Relaxed structures: Cc Cu2SiSe3(010) on F-43m SiC(110)

2 cells of Cu2SiSe3(010) on 6 of SiC(110), with [101] along [1-1-1]; the film is strained by −1.3% and −3.2% in the plane and +1.7% along its normal. The learned potential PET-MAD placed the film on the substrate, for up to three pairs of terminations. DFT then relaxed up to 6 Å on each side of the interface, with the rest of the substrate held and the rest of the film rigid, and the same atoms of each slab alone.

The interface (72 C, 32 Cu, 48 Se and 88 Si atoms), relaxed in r2SCAN+rVV10:
240
Lattice="6.1523 4.3503 0 -6.1523 8.7007 0 0 0 53.76" pbc="T T F"
C -0.002 1.129 6.507
C -3.079 5.479 6.507
C -0.002 5.479 6.507
C 3.074 5.479 6.507
C -3.079 9.83 6.507
C -0.002 9.83 6.507
Si 1.534 1.952 6.744
Si -1.542 6.303 6.744
Si 1.534 6.303 6.744
Si 4.61 6.303 6.744
Si -1.542 10.653 6.744
Si 1.534 10.653 6.744
Si -0.001 0.003 7.976
C -1.54 3.291 8.014
C 1.536 3.291 8.014
C 4.612 3.291 8.014
Si -3.077 4.353 7.976
Si -0.001 4.353 7.976
Si 3.075 4.353 7.976
C -4.616 7.641 8.014
C -1.54 7.641 8.014
C 1.536 7.641 8.014
Si -3.077 8.703 7.976
Si -0.001 8.703 7.976
C -0.002 1.084 9.558
Si 1.537 2.173 9.585
C -3.078 5.435 9.558
C -0.002 5.435 9.558
C 3.075 5.435 9.558
Si -1.539 6.523 9.585
Si 1.537 6.523 9.585
Si 4.613 6.523 9.585
C -3.078 9.785 9.558
C -0.002 9.785 9.558
Si -1.539 10.873 9.585
Si 1.537 10.873 9.585
Si -0.001 0.002 11.099
C -1.54 3.267 11.103
C 1.536 3.267 11.103
C 4.613 3.267 11.103
Si -3.077 4.353 11.099
Si -0.001 4.353 11.099
Si 3.075 4.353 11.099
C -4.616 7.617 11.103
C -1.54 7.617 11.103
C 1.536 7.617 11.103
Si -3.077 8.703 11.099
Si -0.001 8.703 11.099
C 0 1.088 12.638
Si -1.538 2.175 12.638
Si 1.538 2.175 12.638
C -3.076 5.438 12.638
C 0 5.438 12.638
C 3.076 5.438 12.638
Si -4.614 6.526 12.638
Si -1.538 6.525 12.638
Si 1.538 6.525 12.638
C -3.076 9.788 12.638
C 0 9.788 12.638
Si -1.538 10.876 12.638
Si 0 0 14.176
C -1.538 3.263 14.176
C 1.538 3.263 14.176
C 4.614 3.263 14.176
Si -3.076 4.35 14.176
Si 0 4.35 14.176
Si 3.076 4.35 14.176
C -4.614 7.613 14.176
C -1.538 7.613 14.176
C 1.538 7.613 14.176
Si -3.076 8.701 14.176
Si 0 8.701 14.176
C 0 1.088 15.714
Si -1.538 2.175 15.714
Si 1.538 2.175 15.714
C -3.076 5.438 15.714
C 0 5.438 15.714
C 3.076 5.438 15.714
Si -4.614 6.526 15.714
Si -1.538 6.525 15.714
Si 1.538 6.525 15.714
C -3.076 9.788 15.714
C 0 9.788 15.714
Si -1.538 10.876 15.714
Si 0 0 17.252
C -1.538 3.263 17.252
C 1.538 3.263 17.252
C 4.614 3.263 17.252
Si -3.076 4.35 17.252
Si 0 4.35 17.252
Si 3.076 4.35 17.252
C -4.614 7.613 17.252
C -1.538 7.613 17.252
C 1.538 7.613 17.252
Si -3.076 8.701 17.252
Si 0 8.701 17.252
C -0.002 1.08 18.784
Si -1.533 2.174 18.779
Si 1.535 2.17 18.794
C -3.079 5.441 18.778
C 0.005 5.437 18.799
C 3.078 5.441 18.785
Si -1.537 6.521 18.791
Si 1.538 6.528 18.793
C -3.077 9.78 18.809
C -0.003 9.792 18.793
Si -1.543 10.877 18.802
Si 1.536 10.877 18.786
C 1.55 3.248 20.33
C -1.534 3.275 20.301
Si 0.016 4.344 20.339
Si 3.063 4.348 20.316
Si 6.145 4.355 20.336
C -4.628 7.609 20.333
C -1.533 7.609 20.336
C 1.53 7.614 20.331
Si -0.009 8.695 20.322
Si 3.075 8.697 20.305
C 4.6 3.258 20.355
Si -3.079 8.686 20.353
C 0.004 1.118 21.83
C -3.07 5.464 21.805
C 3.064 5.465 21.83
Si 4.611 6.514 21.804
Si 1.512 10.831 21.835
Si 1.558 2.181 21.911
C 0.003 5.42 21.918
Si -1.524 6.499 21.856
Si 1.541 6.56 21.914
C -3.081 9.738 21.945
C -0.052 9.775 21.882
Si -1.555 10.885 21.915
C -1.588 3.236 23.329
Si 3.079 4.381 23.328
C 1.605 3.274 23.423
C 4.627 3.386 23.391
Si 0.046 4.184 23.38
Si -3.035 4.42 23.356
C -4.688 7.533 23.392
C 1.582 7.74 23.371
Si -3.081 8.561 23.438
Si 0.031 8.61 23.355
Si 0.06 0.169 23.478
C -1.543 7.503 23.502
Cu 1.107 1.788 24.754
Si -1.932 6.102 24.832
Se 4.052 6.322 24.834
Se 0.847 10.66 24.884
Si -1.437 11.423 25.083
Cu 1.72 6.882 25.154
Se 0.084 5.155 25.453
Se -2.824 9.653 25.478
Se 3.802 3.917 26.868
Se -2.553 6.47 27.024
Se 0.792 8.237 27.109
Cu -1.532 8.576 27.214
Se 0.556 1.82 27.251
Cu 1.447 3.987 27.292
Cu 4.338 6.138 27.298
Cu 1.333 10.509 27.416
Cu 4.333 3.128 29.029
Cu -1.752 5.325 28.971
Se 3.738 7.398 29.138
Si 1.503 7.467 29.106
Si -4.653 9.662 29.078
Se 0.648 5.26 29.159
Se -2.417 9.553 29.176
Se 0.578 11.814 29.217
Se 0.623 2.002 31.03
Se 0.623 8.527 31.03
Se 3.694 4.05 31.113
Si 1.472 4.203 31.119
Se -2.458 6.226 31.113
Cu 4.373 6.31 31.143
Cu -1.779 8.485 31.143
Si 1.472 10.728 31.119
Se 0.644 5.161 32.976
Cu 1.359 7.405 33.009
Cu -4.793 9.58 33.009
Se 0.644 11.686 32.976
Cu -1.714 5.231 33.145
Cu -1.714 11.756 33.145
Se 3.719 7.336 33.179
Se -2.433 9.511 33.179
Se 0.621 1.875 35.042
Cu 1.295 4.134 35.012
Si 4.551 6.377 35.035
Se 0.621 8.4 35.042
Si -1.602 8.552 35.035
Cu 1.295 10.66 35.012
Se 3.696 4.178 35.123
Se -2.456 6.353 35.123
Se 3.699 7.44 36.972
Se -2.453 9.615 36.972
Se 0.618 5.138 37.055
Si -1.604 5.29 37.061
Cu 1.297 7.397 37.084
Cu -4.856 9.573 37.084
Se 0.618 11.663 37.055
Si -1.604 11.816 37.061
Se 3.72 4.073 38.918
Se -2.432 6.248 38.918
Cu 4.435 6.317 38.95
Cu -1.717 8.493 38.95
Se 0.643 1.898 39.12
Cu 1.362 4.143 39.086
Se 0.643 8.424 39.12
Cu 1.362 10.669 39.086
Cu -1.781 5.222 40.953
Se 3.697 7.313 40.983
Si 1.475 7.465 40.976
Se -2.456 9.488 40.983
Si -4.678 9.64 40.976
Cu -1.781 11.747 40.953
Se 0.62 5.266 41.064
Se 0.62 11.791 41.064
Se 0.632 1.994 42.922
Se 0.632 8.519 42.922
Se 3.686 4.037 42.998
Si 1.452 4.209 43.008
Se -2.466 6.212 42.998
Cu 4.358 6.309 43.021
Cu -1.794 8.484 43.021
Si 1.452 10.735 43.008
Se 0.622 5.195 44.833
Se 0.622 11.72 44.833
Cu 1.389 7.488 45.006
Cu -4.764 9.663 45.006
Se 3.792 7.362 45.068
Se -2.361 9.537 45.068
Cu 4.358 3.254 45.181
Cu -1.794 5.429 45.181
Cu 1.701 3.625 46.194
Cu 1.701 10.151 46.194
Si 4.735 5.814 46.381
Si -1.418 7.99 46.381
Se 0.632 1.762 47.151
Se 0.632 8.287 47.151
Se 3.706 4.1 47.322
Se -2.446 6.275 47.322

The strained slab of Cc Cu2SiSe3(010) alone (32 Cu, 48 Se and 16 Si atoms), relaxed in r2SCAN+rVV10:
96
Lattice="6.1523 4.3503 0 -6.1523 8.7007 0 0 0 35.84" pbc="T T F"
Se 3.546 7.163 6.637
Se 0.793 11.713 6.715
Se -2.181 9.516 6.763
Se 0.484 4.809 6.891
Si -1.56 4.454 7.719
Cu -4.266 9.161 7.748
Si -1.15 11.259 7.694
Cu 1.537 6.7 7.751
Cu 4.443 6.508 8.742
Cu 1.107 10.554 8.761
Se 3.89 4.094 8.921
Se -2.586 6.075 8.914
Cu -1.926 8.392 8.86
Cu 1.5 4.164 8.977
Se 0.685 1.893 9.16
Se 0.5 8.262 9.159
Cu -1.787 5.13 10.948
Cu -1.798 11.648 10.949
Se 0.625 5.162 11.045
Se 3.699 7.194 10.982
Si 1.461 7.375 10.991
Se -2.469 9.377 10.987
Si -4.703 9.542 10.994
Se 0.624 11.671 11.052
Se 0.61 1.898 12.923
Se 0.61 8.423 12.923
Se 3.682 3.946 13.006
Si 1.46 4.099 13.012
Se -2.471 6.121 13.006
Cu 4.36 6.206 13.035
Cu -1.792 8.381 13.035
Si 1.46 10.624 13.012
Se 0.631 5.057 14.869
Cu 1.346 7.301 14.901
Cu -4.806 9.476 14.901
Se 0.632 11.582 14.869
Cu -1.727 5.127 15.037
Cu -1.727 11.652 15.037
Se 3.706 7.232 15.071
Se -2.446 9.407 15.071
Se 0.608 1.771 16.934
Cu 1.282 4.03 16.904
Si 4.538 6.273 16.927
Se 0.608 8.296 16.934
Si -1.614 8.448 16.927
Cu 1.282 10.556 16.904
Se 3.684 4.074 17.015
Se -2.469 6.249 17.015
Se 0.605 5.034 18.947
Se 3.686 7.336 18.864
Se -2.466 9.511 18.864
Se 0.605 11.559 18.947
Si -1.617 5.186 18.953
Cu 1.284 7.293 18.976
Cu -4.869 9.468 18.976
Si -1.617 11.712 18.953
Se 3.708 3.969 20.81
Se -2.445 6.144 20.81
Cu 4.422 6.213 20.842
Cu -1.73 8.388 20.842
Se 0.63 1.794 21.012
Cu 1.349 4.039 20.979
Se 0.63 8.319 21.012
Cu 1.349 10.564 20.979
Cu -1.794 5.118 22.845
Cu -1.794 11.643 22.845
Se 3.684 7.208 22.875
Si 1.462 7.361 22.868
Se -2.468 9.384 22.875
Si -4.69 9.536 22.868
Se 0.607 5.162 22.957
Se 0.608 11.687 22.957
Se 0.619 1.89 24.814
Se 0.619 8.415 24.814
Se 3.673 3.933 24.891
Si 1.439 4.105 24.901
Se -2.479 6.108 24.891
Cu 4.346 6.205 24.913
Cu -1.807 8.38 24.913
Si 1.439 10.631 24.901
Se 0.61 5.091 26.725
Se 0.609 11.616 26.725
Cu 1.376 7.383 26.899
Cu -4.776 9.559 26.899
Se 3.779 7.258 26.96
Se -2.374 9.433 26.96
Cu 4.345 3.15 27.073
Cu -1.807 5.325 27.073
Cu 1.688 3.521 28.087
Cu 1.688 10.046 28.087
Si 4.722 5.71 28.273
Si -1.43 7.885 28.273
Se 0.62 1.658 29.043
Se 0.62 8.183 29.043
Se 3.694 3.996 29.214
Se -2.459 6.171 29.214
